Relaxed structures from a DFT study of a free-standing (010) film of 2 cation layers cut from brookite (Pbca) TiO2; indexed on a 9.2 × 5.4 × 5.1 Å cell, bare

They can include metastable forms, forms that only their symmetry keeps from distorting, and reference structures, such as a clean host or a free molecule. Many lattices were held, and may come from another functional. Learned potentials proposed many of the starting structures, and made any amorphous part.

A film (16 O and 8 Ti atoms), relaxed in r2SCAN+rVV10:
24
Lattice="5.1229 0 0 0 9.1668 0 0 0 18.4" pbc="T T F"
O 3.03 0.228 7.032
O 0.59 2.221 7.003
O 4.651 4.812 7.031
O 1.97 6.805 7.002
Ti 1.873 1.339 7.907
Ti 0.686 5.922 7.906
Ti 4.86 3.384 8.125
Ti 2.822 7.967 8.125
O 3.286 2.317 8.748
O 1.312 4.431 8.703
O 4.397 6.9 8.748
O 1.246 9.014 8.702
O 0.725 2.316 9.652
O 3.874 4.431 9.698
O 1.835 6.9 9.652
O 3.807 9.014 9.698
Ti 2.299 3.384 10.275
Ti 0.26 7.967 10.274
Ti 4.435 1.339 10.494
Ti 3.247 5.922 10.495
O 0.47 0.228 11.368
O 3.151 2.222 11.398
O 2.089 4.812 11.369
O 4.531 6.805 11.397
